Relaxed structures: Pbcn MgTe2O5(110) on P63/mmc WSe2(0001)

1 cell of MgTe2O5(110) on 8 of WSe2(0001), with [001] along [1-100]; the film is strained by +3.0% and −3.8% in the plane and +0.9% along its normal. The learned potential PET-MAD placed the film on the substrate, for up to three pairs of terminations. DFT then relaxed up to 6 Å on each side of the interface, with the rest of the substrate held and the rest of the film rigid, and the same atoms of each slab alone.

The interface (16 Mg, 80 O, 64 Se, 32 Te and 32 W atoms), relaxed in r2SCAN+rVV10:
224
Lattice="0 5.7146 0 -13.1973 0 0 0 0 64" pbc="T T F"
Se -11.541 0.946 7.06
Se -8.242 0.946 7.06
Se -4.942 0.946 7.06
Se -1.643 0.946 7.06
Se -13.191 3.803 7.06
Se -9.892 3.803 7.06
Se -6.592 3.803 7.06
Se -3.293 3.803 7.06
W -13.194 1.898 8.723
W -9.894 1.898 8.723
W -6.595 1.898 8.723
W -3.296 1.898 8.723
W -11.544 4.755 8.723
W -8.245 4.755 8.723
W -4.945 4.755 8.723
W -1.646 4.755 8.723
Se -11.544 0.945 10.384
Se -8.245 0.945 10.384
Se -4.945 0.945 10.384
Se -1.646 0.945 10.384
Se -13.193 3.803 10.384
Se -9.894 3.803 10.384
Se -6.595 3.803 10.384
Se -3.296 3.803 10.384
Se -9.898 1.905 13.7
Se -6.599 1.905 13.7
Se -3.299 1.905 13.7
Se 0 1.905 13.7
Se -11.548 4.762 13.7
Se -8.248 4.762 13.7
Se -4.949 4.762 13.7
Se -1.65 4.762 13.7
W -11.548 0.952 15.366
W -8.248 0.952 15.366
W -4.949 0.952 15.366
W -1.65 0.952 15.366
W -9.898 3.81 15.366
W -6.599 3.81 15.366
W -3.299 3.81 15.366
W 0 3.81 15.366
Se -9.898 1.905 17.032
Se -6.599 1.905 17.032
Se -3.299 1.905 17.032
Se 0 1.905 17.032
Se -11.548 4.762 17.032
Se -8.248 4.762 17.032
Se -4.949 4.762 17.032
Se -1.65 4.762 17.032
Se -11.548 0.952 20.242
Se -8.248 0.952 20.242
Se -4.949 0.952 20.242
Se -1.65 0.952 20.242
Se -9.898 3.81 20.242
Se -6.599 3.81 20.242
Se -3.299 3.81 20.242
Se 0 3.81 20.242
W -9.898 1.905 21.908
W -6.599 1.905 21.908
W -3.299 1.905 21.908
W 0 1.905 21.908
W -11.548 4.762 21.908
W -8.248 4.762 21.908
W -4.949 4.762 21.908
W -1.65 4.762 21.908
Se -11.548 0.952 23.574
Se -8.248 0.952 23.574
Se -4.949 0.952 23.574
Se -1.65 0.952 23.574
Se -9.898 3.81 23.574
Se -6.599 3.81 23.574
Se -3.299 3.81 23.574
Se 0 3.81 23.574
Se -11.566 2.84 26.902
Se -8.27 2.839 26.896
Se -4.961 2.843 26.906
Se -1.672 2.84 26.904
Se -9.917 5.699 26.905
Se -6.615 5.697 26.891
Se -3.32 5.702 26.912
Se -0.019 5.698 26.898
W -9.916 1.891 28.567
W -6.619 1.886 28.555
W -3.315 1.893 28.577
W -0.019 1.891 28.564
W -11.566 4.744 28.566
W -8.26 4.744 28.56
W -4.977 4.748 28.569
W -1.668 4.743 28.566
Se -11.566 2.841 30.239
Se -8.263 2.838 30.228
Se -4.977 2.841 30.235
Se -1.663 2.844 30.244
Se -9.908 5.693 30.227
Se -6.626 5.709 30.219
Se -3.321 5.692 30.232
Se -0.018 5.697 30.206
O -5.196 5.114 32.915
O -11.807 5.314 32.947
O -1.445 0.064 33.036
O -8.034 4.727 33.004
Mg -3.269 5.188 33.356
Mg -9.866 5.295 33.356
Te -13.075 0.699 33.747
Te -6.488 4.055 33.728
O -2.843 3.422 34.146
O -9.458 1.339 34.158
O -3.664 0.142 35.227
O -10.245 4.582 35.209
O -6.468 5.015 35.414
O -13.063 5.47 35.443
Te -5.265 0.969 35.716
Te -11.845 3.777 35.711
Te -2.628 3.714 35.943
Te -9.232 1.048 35.957
O -1.213 2.343 36.163
O -7.813 2.367 36.195
O -10.748 2.023 36.521
O -4.139 2.743 36.509
O -5.222 0.613 37.538
O -11.807 4.146 37.531
Te -1.387 0.955 37.566
Te -7.988 3.831 37.587
O -12.958 1.288 38.395
O -6.342 3.446 38.371
Mg -11.188 2.403 38.511
Mg -4.612 2.379 38.503
O -2.477 2.074 38.662
O -9.098 2.814 38.718
O -1.12 4.779 38.987
O -7.736 5.515 39.037
Mg -12.247 5.208 39.212
Mg -5.628 5.204 39.22
O -10.513 0.662 39.364
O -3.885 4.153 39.371
Te -8.836 0.921 40.127
O -5.066 1.257 40.142
O -11.653 3.482 40.147
Te -2.205 3.748 40.102
O -6.124 4.777 41.238
O -12.778 5.564 41.252
O -9.05 5.265 41.52
O -2.48 5.253 41.465
Te -1.091 0.911 41.749
Te -7.624 3.782 41.742
Te -4.939 0.965 41.967
Te -11.598 3.802 41.971
O -10.178 2.325 42.197
O -3.55 2.338 42.251
O -6.448 2.031 42.462
O -13.099 2.811 42.475
O -0.965 0.623 43.574
Te -10.393 0.948 43.588
Te -3.825 3.842 43.613
O -7.58 4.107 43.565
O -8.715 1.215 44.348
O -2.144 3.44 44.343
Mg -6.984 2.385 44.505
Mg -0.402 2.39 44.494
O -11.487 2.074 44.676
O -4.91 2.814 44.732
O -10.13 4.779 45.001
O -3.548 5.515 45.052
Mg -8.06 5.208 45.226
Mg -1.44 5.204 45.234
O -6.326 0.662 45.378
O -12.895 4.153 45.386
Te -4.648 0.921 46.141
Te -11.215 3.748 46.117
O -0.878 1.257 46.157
O -7.465 3.482 46.162
O -1.937 4.777 47.253
O -8.591 5.564 47.266
O -11.49 5.253 47.479
O -4.863 5.265 47.534
Te -10.101 0.911 47.764
Te -3.437 3.782 47.756
Te -0.751 0.965 47.981
Te -7.41 3.802 47.985
O -5.991 2.325 48.211
O -12.56 2.338 48.265
O -2.26 2.031 48.476
O -8.912 2.811 48.489
O -9.975 0.623 49.588
Te -6.206 0.948 49.602
Te -12.835 3.842 49.627
O -3.393 4.107 49.579
O -4.528 1.215 50.362
O -11.153 3.44 50.357
Mg -9.412 2.39 50.508
Mg -2.797 2.385 50.519
O -7.3 2.074 50.69
O -0.723 2.814 50.746
O -5.943 4.779 51.015
O -12.558 5.515 51.066
Mg -10.45 5.204 51.248
Mg -3.873 5.208 51.24
O -2.096 0.594 51.332
O -8.712 4.143 51.357
Te -0.463 0.912 52.169
O -9.821 1.266 52.208
O -3.228 3.453 52.215
Te -7.062 3.773 52.156
O -10.909 4.829 53.211
O -4.305 5.598 53.198
O -7.241 5.249 53.525
O -0.64 5.228 53.56
Te -5.816 0.871 53.774
Te -12.414 3.84 53.782
Te -9.776 0.885 54.036
Te -3.186 3.85 54.041
O -1.955 2.196 54.405
O -8.565 2.528 54.415
O -11.389 1.725 54.524
O -4.791 3.019 54.541
O -5.574 0.568 55.575
O -12.185 4.151 55.582
Te -1.975 1.259 56.133
Te -8.576 3.453 56.147
Mg -5.184 2.326 56.378
Mg -11.789 2.389 56.379
O -0.399 1.873 56.868
O -3.287 2.317 56.936
O -9.895 2.393 56.943
O -6.999 2.831 56.875

The strained slab of Pbcn MgTe2O5(110) alone (16 Mg, 80 O and 32 Te atoms), relaxed in r2SCAN+rVV10:
128
Lattice="0 5.7146 0 -13.1973 0 0 0 0 38.4" pbc="T T F"
O -5.167 5.135 7.128
O -11.772 5.317 7.143
O -8.044 4.766 7.209
O -1.448 5.696 7.23
Mg -3.269 5.174 7.691
Mg -9.868 5.275 7.694
Te -6.491 4.115 7.938
Te -13.089 0.629 7.956
O -9.463 1.306 8.52
O -2.858 3.421 8.505
O -3.686 0.153 9.537
O -10.275 4.544 9.518
O -6.488 5.052 9.647
O -13.086 5.408 9.669
Te -5.285 0.984 10.033
Te -11.873 3.737 10.029
Te -9.25 1.012 10.317
Te -2.643 3.722 10.3
O -1.22 2.359 10.515
O -7.821 2.322 10.559
O -10.757 2.005 10.87
O -4.147 2.74 10.86
O -11.834 4.142 11.844
O -5.242 0.594 11.851
Te -1.391 0.958 11.899
Te -7.989 3.804 11.92
O -12.964 1.281 12.735
O -6.348 3.43 12.714
Mg -11.199 2.398 12.846
Mg -4.623 2.362 12.839
O -2.488 2.063 12.996
O -9.109 2.803 13.052
O -1.132 4.769 13.321
O -7.747 5.505 13.372
Mg -12.259 5.197 13.546
Mg -5.639 5.193 13.554
O -10.524 0.652 13.699
O -3.896 4.142 13.706
Te -2.216 3.738 14.437
Te -8.847 0.91 14.461
O -5.077 1.247 14.477
O -11.664 3.471 14.482
O -6.135 4.767 15.573
O -12.789 5.553 15.586
O -2.491 5.243 15.799
O -9.061 5.254 15.854
Te -1.102 0.901 16.084
Te -7.636 3.772 16.076
Te -4.95 0.955 16.301
Te -11.609 3.791 16.306
O -10.19 2.315 16.531
O -3.561 2.327 16.585
O -6.459 2.02 16.797
O -13.11 2.8 16.81
O -0.976 0.613 17.909
Te -10.404 0.938 17.922
Te -3.836 3.831 17.948
O -7.591 4.096 17.899
O -8.726 1.204 18.683
O -2.155 3.43 18.677
Mg -6.995 2.375 18.84
Mg -0.413 2.38 18.828
O -11.498 2.063 19.01
O -4.921 2.803 19.067
O -10.142 4.769 19.335
O -3.559 5.505 19.386
Mg -8.071 5.197 19.56
Mg -1.451 5.193 19.569
O -6.337 0.652 19.713
O -12.906 4.142 19.72
Te -4.66 0.91 20.475
O -0.889 1.247 20.491
O -7.477 3.471 20.496
Te -11.226 3.738 20.451
O -1.948 4.767 21.587
O -8.602 5.553 21.601
O -11.501 5.243 21.814
O -4.874 5.254 21.869
Te -10.112 0.901 22.098
Te -3.448 3.772 22.09
Te -0.762 0.955 22.315
Te -7.421 3.791 22.32
O -6.002 2.315 22.545
O -12.571 2.327 22.6
O -2.272 2.02 22.811
O -8.923 2.8 22.824
O -9.986 0.613 23.923
Te -6.217 0.938 23.937
O -3.404 4.096 23.914
Te -12.846 3.831 23.962
O -4.539 1.204 24.697
O -11.165 3.43 24.691
Mg -9.423 2.38 24.843
Mg -2.808 2.375 24.854
O -7.311 2.063 25.025
O -0.734 2.803 25.081
O -5.954 4.769 25.35
O -12.569 5.505 25.4
Mg -10.461 5.193 25.583
Mg -3.884 5.197 25.575
O -2.107 0.583 25.666
O -8.723 4.133 25.691
Te -0.474 0.902 26.504
O -9.832 1.255 26.543
Te -7.074 3.763 26.49
O -3.239 3.443 26.55
O -10.92 4.819 27.546
O -4.316 5.587 27.532
O -7.252 5.239 27.86
O -0.651 5.218 27.894
Te -5.827 0.861 28.108
Te -12.425 3.83 28.117
Te -9.787 0.875 28.371
Te -3.197 3.839 28.375
O -1.967 2.185 28.74
O -8.576 2.517 28.749
O -11.4 1.715 28.858
O -4.802 3.009 28.876
O -5.585 0.557 29.91
O -12.197 4.141 29.917
Te -1.986 1.248 30.467
Te -8.587 3.442 30.482
Mg -5.196 2.316 30.713
Mg -11.8 2.379 30.713
O -0.41 1.862 31.203
O -7.011 2.821 31.209
O -3.298 2.306 31.27
O -9.906 2.383 31.277
